Relaxed structures: I4/mcm Zr2Si(101) on Fm-3m ScB12(100)

4 cells of Zr2Si(101) on 4 of ScB12(100), with [1-1-1] along [011]; the film is strained by +0.4% and −2.7% in the plane and +0.7% along its normal. The learned potential PET-MAD placed the film on the substrate, for up to three pairs of terminations. DFT then relaxed up to 6 Å on each side of the interface, with the rest of the substrate held and the rest of the film rigid, and the same atoms of each slab alone.

The interface (144 B, 12 Sc, 24 Si and 48 Zr atoms), relaxed in r2SCAN+rVV10:
228
Lattice="5.2314 0 0 0 20.9256 0 0 0 35.84" pbc="T T F"
B 3.696 0.286 6.905
B 4.945 1.535 6.902
B 3.696 5.518 6.905
B 4.945 6.767 6.902
B 3.696 10.749 6.905
B 4.945 11.998 6.902
B 3.696 15.981 6.905
B 4.945 17.229 6.902
B 2.063 0.079 7.161
B 5.152 3.167 7.164
B 2.063 5.311 7.161
B 5.152 8.399 7.164
B 2.063 10.542 7.161
B 5.152 13.63 7.164
B 2.063 15.774 7.161
B 5.152 18.861 7.164
Sc 2.68 2.552 7.275
Sc 2.68 7.783 7.275
Sc 2.68 13.015 7.275
Sc 2.68 18.246 7.275
B 1.001 4.228 8
B 1.001 9.46 8
B 1.001 14.691 8
B 1.001 19.922 8
B 0.927 0.909 8.11
B 4.325 4.305 8.115
B 0.927 6.141 8.11
B 4.325 9.537 8.115
B 0.927 11.372 8.11
B 4.325 14.768 8.115
B 0.927 16.603 8.11
B 4.325 19.999 8.115
B 4.422 0.813 8.389
B 4.422 6.045 8.389
B 4.422 11.276 8.389
B 4.422 16.507 8.389
B 1.762 1.708 9.406
B 1.754 3.478 9.352
B 3.523 3.47 9.408
B 1.762 6.94 9.406
B 1.754 8.709 9.352
B 3.523 8.702 9.408
B 1.762 12.171 9.406
B 1.754 13.941 9.352
B 3.523 13.933 9.408
B 1.762 17.403 9.406
B 1.754 19.172 9.352
B 3.523 19.164 9.408
B 3.551 1.68 9.561
B 3.551 6.912 9.561
B 3.551 12.143 9.561
B 3.551 17.374 9.561
B 2.554 0.813 10.697
B 0.877 2.649 10.659
B 4.418 2.675 10.697
B 2.581 4.354 10.66
Sc 0.005 5.222 10.684
B 2.554 6.044 10.697
B 0.877 7.881 10.659
B 4.418 7.907 10.697
B 2.581 9.586 10.66
Sc 0.005 10.454 10.684
B 2.554 11.275 10.697
B 0.877 13.112 10.659
B 4.418 13.138 10.697
B 2.581 14.817 10.66
Sc 0.005 15.685 10.684
B 2.554 16.507 10.697
B 0.877 18.343 10.659
B 4.418 18.37 10.697
B 2.581 20.049 10.66
Sc 0.005 20.916 10.684
B 1.73 1.73 11.929
B 3.502 1.73 11.929
B 1.73 3.502 11.929
B 3.502 3.502 11.929
B 1.73 6.961 11.929
B 3.502 6.961 11.929
B 1.73 8.733 11.929
B 3.502 8.733 11.929
B 1.73 12.193 11.929
B 3.502 12.193 11.929
B 1.73 13.965 11.929
B 3.502 13.965 11.929
B 1.73 17.424 11.929
B 3.502 17.424 11.929
B 1.73 19.196 11.929
B 3.502 19.196 11.929
B 0.861 0.866 13.113
B 4.338 0.914 13.146
B 0.899 6.071 13.084
B 0.938 9.602 13.123
B 4.391 11.314 13.056
B 0.884 11.38 13.119
B 4.284 14.805 13.114
B 4.312 16.538 13.058
B 0.825 16.599 13.107
B 4.294 20.066 13.1
B 0.941 4.315 13.151
B 4.392 4.333 13.164
B 4.371 6.141 13.171
B 4.346 9.536 13.247
B 0.842 14.787 13.157
B 0.854 19.994 13.203
Sc 2.695 2.698 14.211
Sc 2.612 7.793 14.182
Sc 2.514 13.231 14.249
Sc 2.575 18.23 14.181
B 5.015 19.109 14.348
B 3.383 20.913 14.346
B 1.677 0.093 14.428
B 0.157 3.425 14.447
B 1.821 5.216 14.389
B 3.526 5.266 14.423
B 0.168 6.947 14.428
B 0.201 8.652 14.359
B 1.839 10.547 14.355
B 3.55 10.677 14.4
B 5.051 12.162 14.426
B 5.077 13.866 14.352
B 1.681 15.777 14.379
B 3.379 15.751 14.361
B 5.055 17.419 14.382
B 0.147 1.695 14.471
B 4.275 9.416 15.375
B 4.123 0.957 15.549
B 0.783 14.779 15.528
B 0.921 19.794 15.467
B 4.333 4.261 15.639
B 1.075 11.501 15.566
B 4.22 14.768 15.607
B 1.152 6.151 15.707
B 0.787 9.783 15.701
B 0.706 16.56 15.703
B 4.16 16.573 15.68
B 4.413 20.17 15.714
B 0.837 4.42 15.834
B 4.612 5.986 15.837
B 0.559 0.548 15.936
B 4.629 11.079 15.9
B 3.365 8.445 16.392
B 1.854 18.708 16.436
B 2.954 1.795 16.541
B 2.212 12.374 16.63
B 1.7 3.155 16.714
B 3.383 3.421 16.737
B 2.14 7.259 16.669
B 1.681 14.016 16.666
B 1.777 8.922 16.821
B 3.419 13.739 16.756
B 3.193 17.536 16.797
B 3.401 19.277 16.789
B 3.888 6.938 17.045
B 1.489 17.219 17.142
B 1.348 1.363 17.311
B 3.715 11.799 17.303
Zr 5.006 15.783 17.839
Zr 2.329 5.266 17.924
Zr 4.11 0.287 17.989
Zr 0.945 10.827 17.982
Si 0.812 7.84 18.316
Zr 5.176 3.308 18.51
Si 4.782 13.166 18.476
Si 4.011 18.415 18.529
Si 2.552 2.625 18.561
Zr 3.459 8.642 18.718
Zr 1.344 19.169 18.675
Zr 2.207 13.763 18.88
Zr 2.403 16.581 19.893
Zr 4.865 6.03 19.978
Zr 1.201 0.815 20.119
Zr 3.588 11.302 20.114
Si 2.25 6.821 20.395
Si 5.068 17.284 20.427
Si 3.824 1.62 20.455
Si 0.958 12.032 20.523
Zr 2.289 4.036 20.841
Zr 0.892 9.259 20.801
Zr 4.866 14.514 20.841
Zr 3.713 19.751 20.86
Zr 5.06 3.414 22.135
Zr 3.667 8.614 22.109
Zr 1.172 19.097 22.12
Zr 2.378 13.854 22.151
Si 5.038 0.598 22.535
Si 3.64 5.822 22.486
Si 2.295 11.04 22.525
Si 1.082 16.293 22.473
Zr 2.403 1.384 22.894
Zr 1.012 6.608 22.866
Zr 4.917 11.843 22.935
Zr 3.688 17.074 22.876
Zr 2.337 4.014 24.194
Zr 1.029 9.246 24.194
Zr 4.953 14.477 24.194
Zr 3.645 19.709 24.194
Si 4.952 4.796 24.59
Si 3.644 10.027 24.59
Si 2.336 15.258 24.59
Si 1.029 20.49 24.59
Zr 4.89 2 24.954
Zr 3.582 7.231 24.954
Zr 2.274 12.462 24.954
Zr 0.966 17.694 24.954
Zr 2.39 1.334 26.298
Zr 1.082 6.566 26.298
Zr 5.006 11.797 26.298
Zr 3.698 17.029 26.298
Si 1.004 3.769 26.649
Si 4.927 9 26.649
Si 3.619 14.232 26.649
Si 2.312 19.463 26.649
Zr 3.616 4.578 27.074
Zr 2.308 9.81 27.074
Zr 1 15.041 27.074
Zr 4.924 20.273 27.074
Zr 4.862 2.049 28.288
Zr 3.554 7.28 28.288
Zr 2.246 12.512 28.288
Zr 0.938 17.743 28.288
Si 2.238 2.744 28.784
Si 0.93 7.975 28.784
Si 4.854 13.207 28.784
Si 3.546 18.438 28.784
Zr 0.932 5.196 28.984
Zr 4.855 10.427 28.984
Zr 3.547 15.658 28.984
Zr 2.24 20.89 28.984

The strained slab of I4/mcm Zr2Si(101) alone (24 Si and 48 Zr atoms), relaxed in r2SCAN+rVV10:
72
Lattice="5.2314 0 0 0 20.9256 0 0 0 24" pbc="T T F"
Zr 3.774 0.239 6.565
Zr 2.467 5.471 6.565
Zr 1.159 10.702 6.564
Zr 5.082 15.934 6.564
Si 2.424 2.67 6.784
Si 1.116 7.901 6.784
Si 5.04 13.133 6.784
Si 3.732 18.364 6.784
Zr 5.041 3.39 7.256
Zr 3.733 8.621 7.256
Zr 2.426 13.853 7.256
Zr 1.118 19.084 7.256
Zr 1.057 0.844 8.461
Zr 4.98 6.075 8.461
Zr 3.673 11.306 8.461
Zr 2.365 16.538 8.461
Si 3.671 1.673 8.897
Si 2.363 6.904 8.897
Si 1.055 12.136 8.897
Si 4.979 17.367 8.897
Zr 2.292 4.108 9.248
Zr 0.984 9.339 9.248
Zr 4.908 14.57 9.248
Zr 3.6 19.802 9.248
Zr 5.042 3.422 10.589
Zr 3.734 8.653 10.589
Zr 2.426 13.885 10.589
Zr 1.118 19.116 10.589
Si 4.973 0.631 10.953
Si 3.665 5.862 10.953
Si 2.357 11.094 10.952
Si 1.049 16.325 10.952
Zr 2.358 1.413 11.358
Zr 1.05 6.644 11.358
Zr 4.974 11.875 11.358
Zr 3.666 17.107 11.358
Zr 2.332 4.048 12.647
Zr 1.025 9.279 12.647
Zr 4.948 14.511 12.647
Zr 3.64 19.742 12.647
Si 4.947 4.829 13.042
Si 3.639 10.061 13.042
Si 2.332 15.292 13.042
Si 1.024 20.523 13.042
Zr 4.885 2.033 13.407
Zr 3.577 7.264 13.407
Zr 2.269 12.496 13.407
Zr 0.962 17.727 13.407
Zr 2.385 1.368 14.751
Zr 1.077 6.599 14.751
Zr 5.001 11.831 14.751
Zr 3.693 17.062 14.751
Si 0.999 3.803 15.102
Si 4.923 9.034 15.102
Si 3.615 14.265 15.102
Si 2.307 19.497 15.102
Zr 3.611 4.612 15.526
Zr 2.303 9.843 15.526
Zr 0.996 15.075 15.526
Zr 4.919 20.306 15.526
Zr 4.857 2.083 16.74
Zr 3.549 7.314 16.74
Zr 2.241 12.545 16.74
Zr 0.933 17.777 16.74
Si 2.233 2.777 17.237
Si 0.925 8.009 17.237
Si 4.849 13.24 17.237
Si 3.541 18.472 17.237
Zr 0.927 5.229 17.436
Zr 4.85 10.46 17.436
Zr 3.543 15.692 17.436
Zr 2.235 20.923 17.436

The interface (144 B, 12 Sc, 24 Si and 48 Zr atoms), relaxed in r2SCAN+rVV10:
228
Lattice="5.2314 0 0 0 20.9256 0 0 0 35.84" pbc="T T F"
B 1.003 0.991 6.833
B 4.242 4.23 6.829
B 1.003 6.223 6.833
B 4.242 9.461 6.829
B 1.003 11.454 6.833
B 4.242 14.692 6.829
B 1.003 16.686 6.833
B 4.242 19.924 6.829
B 4.648 0.58 6.928
B 0.585 4.646 6.902
B 4.648 5.811 6.928
B 0.585 9.878 6.902
B 4.648 11.042 6.928
B 0.585 15.109 6.902
B 4.648 16.274 6.928
B 0.585 20.341 6.902
B 1.975 1.967 7.658
B 3.265 3.26 7.657
B 1.975 7.198 7.658
B 3.265 8.491 7.657
B 1.975 12.429 7.658
B 3.265 13.722 7.657
B 1.975 17.661 7.658
B 3.265 18.954 7.657
B 3.651 1.583 7.908
B 1.591 3.64 7.871
B 3.651 6.814 7.908
B 1.591 8.871 7.871
B 3.651 12.046 7.908
B 1.591 14.103 7.871
B 3.651 17.277 7.908
B 1.591 19.334 7.871
B 2.562 0.846 9.074
B 0.857 2.583 9.073
B 4.387 2.667 9.075
B 2.644 4.377 9.073
B 2.562 6.077 9.074
B 0.857 7.814 9.073
B 4.387 7.898 9.075
B 2.644 9.608 9.073
B 2.562 11.309 9.074
B 0.857 13.046 9.073
B 4.387 13.129 9.075
B 2.644 14.839 9.073
B 2.562 16.54 9.074
B 0.857 18.277 9.073
B 4.387 18.361 9.075
B 2.644 20.071 9.073
Sc 0.003 5.222 9.305
Sc 0.003 10.453 9.305
Sc 0.003 15.685 9.305
Sc 0.003 20.916 9.305
B 1.714 1.714 10.332
B 3.49 1.743 10.329
B 3.518 3.518 10.331
B 1.714 6.945 10.332
B 3.49 6.974 10.329
B 3.518 8.75 10.331
B 1.714 12.177 10.332
B 3.49 12.206 10.329
B 3.518 13.981 10.331
B 1.714 17.408 10.332
B 3.49 17.437 10.329
B 3.518 19.213 10.331
B 1.753 3.48 10.35
B 1.753 8.711 10.35
B 1.753 13.943 10.35
B 1.753 19.174 10.35
B 0.886 0.886 11.543
B 4.345 0.886 11.543
B 0.886 4.345 11.543
B 4.345 4.345 11.543
B 0.886 6.117 11.543
B 4.345 6.117 11.543
B 0.886 9.577 11.543
B 4.345 9.577 11.543
B 0.886 11.349 11.543
B 4.345 11.349 11.543
B 0.886 14.808 11.543
B 4.345 14.808 11.543
B 0.886 16.58 11.543
B 4.345 16.58 11.543
B 0.886 20.04 11.543
B 4.345 20.04 11.543
B 3.394 0.044 12.736
Sc 2.63 7.821 12.725
Sc 2.586 18.303 12.743
B 5.221 1.811 12.785
Sc 2.587 2.577 12.758
B 1.783 5.073 12.823
B 5.192 7.03 12.781
B 5.159 8.726 12.816
B 1.835 10.522 12.757
B 3.526 10.466 12.831
B 0.019 12.258 12.794
Sc 2.655 13.069 12.813
B 0.051 13.941 12.822
B 3.427 15.637 12.779
B 1.733 15.668 12.831
B 0.034 17.475 12.796
B 0.075 19.158 12.789
B 1.717 20.915 12.813
B 5.193 3.509 12.873
B 3.489 5.117 12.861
B 0.964 6.127 13.923
B 1.016 9.575 13.929
B 4.252 20.032 13.886
B 4.287 0.922 13.981
B 0.931 11.371 14.042
B 4.224 16.626 13.955
B 0.835 0.928 14.055
B 4.367 6.153 14.054
B 4.384 11.437 14.072
B 0.916 14.801 14.139
B 4.389 14.857 14.077
B 0.769 16.558 14.126
B 0.792 20.086 14.114
B 0.871 4.323 14.203
B 4.48 9.69 14.182
B 4.327 4.362 14.275
B 1.956 8.706 15.013
B 3.339 19.224 15.026
B 1.878 6.98 15.069
B 3.27 17.449 15.095
B 3.419 1.747 15.222
B 1.661 1.732 15.307
B 3.623 7.088 15.293
B 1.798 12.205 15.323
B 3.589 12.224 15.344
B 3.636 14.048 15.388
B 1.482 17.479 15.36
B 1.751 14.062 15.482
B 1.52 19.314 15.488
B 3.697 8.938 15.55
B 1.577 3.556 15.679
B 3.541 3.589 15.717
B 2.743 15.405 15.892
Sc 0.163 5.651 16.105
Sc 4.963 20.861 16.134
Sc 0.206 10.655 16.244
B 1.198 7.896 16.328
B 2.827 20.036 16.345
Sc 5.222 15.728 16.359
B 3.99 18.344 16.372
B 2.243 9.424 16.455
B 2.632 11.177 16.512
B 2.741 0.912 16.583
B 2.469 6.318 16.6
B 4.664 7.956 16.593
B 4.487 13.175 16.597
B 0.5 18.339 16.615
B 0.769 2.187 16.704
B 4.162 2.191 16.713
B 1.02 13.057 16.723
B 2.829 16.879 16.7
B 2.438 4.563 16.877
Zr 5.088 4.065 18.108
Zr 2.619 14.754 18.068
Zr 3.657 9.69 18.244
Zr 1.602 20.098 18.226
Si 3.74 6.882 18.25
Si 2.266 12.118 18.393
Si 1.356 17.315 18.363
Si 5.155 1.437 18.544
Zr 1.109 7.69 18.64
Zr 2.55 2.321 18.71
Zr 3.973 18.063 18.717
Zr 4.984 12.873 18.897
Zr 2.498 5 20.025
Zr 1.081 10.286 20.145
Zr 5.196 15.527 20.079
Zr 3.925 20.654 20.249
Si 5.131 5.784 20.446
Si 2.588 16.259 20.501
Si 1.316 0.589 20.573
Si 3.732 11.038 20.619
Zr 5.063 2.989 20.871
Zr 3.686 8.224 20.857
Zr 2.41 13.473 20.892
Zr 1.234 18.685 20.888
Zr 2.591 2.384 22.221
Zr 1.222 7.592 22.177
Zr 5.155 12.832 22.214
Zr 3.924 18.052 22.2
Si 1.176 4.804 22.521
Si 5.047 10.024 22.586
Si 3.819 15.26 22.552
Si 2.531 20.485 22.624
Zr 3.788 5.582 22.93
Zr 5.137 0.349 22.984
Zr 2.433 10.822 23.005
Zr 1.203 16.047 22.959
Zr 5.094 2.985 24.268
Zr 3.787 8.217 24.268
Zr 2.479 13.448 24.268
Zr 1.171 18.679 24.268
Si 2.478 3.767 24.663
Si 1.17 8.998 24.663
Si 5.094 14.229 24.663
Si 3.786 19.461 24.663
Zr 2.416 0.97 25.028
Zr 1.108 6.202 25.028
Zr 5.032 11.433 25.028
Zr 3.724 16.665 25.028
Zr 5.147 0.305 26.372
Zr 3.839 5.537 26.372
Zr 2.531 10.768 26.372
Zr 1.224 15.999 26.372
Si 3.761 2.74 26.723
Si 2.453 7.971 26.723
Si 1.145 13.203 26.723
Si 5.069 18.434 26.723
Zr 1.142 3.549 27.147
Zr 5.065 8.78 27.147
Zr 3.758 14.012 27.147
Zr 2.45 19.243 27.147
Zr 2.387 1.02 28.361
Zr 1.08 6.251 28.361
Zr 5.003 11.483 28.361
Zr 3.695 16.714 28.361
Si 4.995 1.715 28.858
Si 3.687 6.946 28.858
Si 2.379 12.177 28.858
Si 1.071 17.409 28.858
Zr 3.689 4.166 29.057
Zr 2.381 9.398 29.057
Zr 1.073 14.629 29.057
Zr 4.997 19.86 29.057
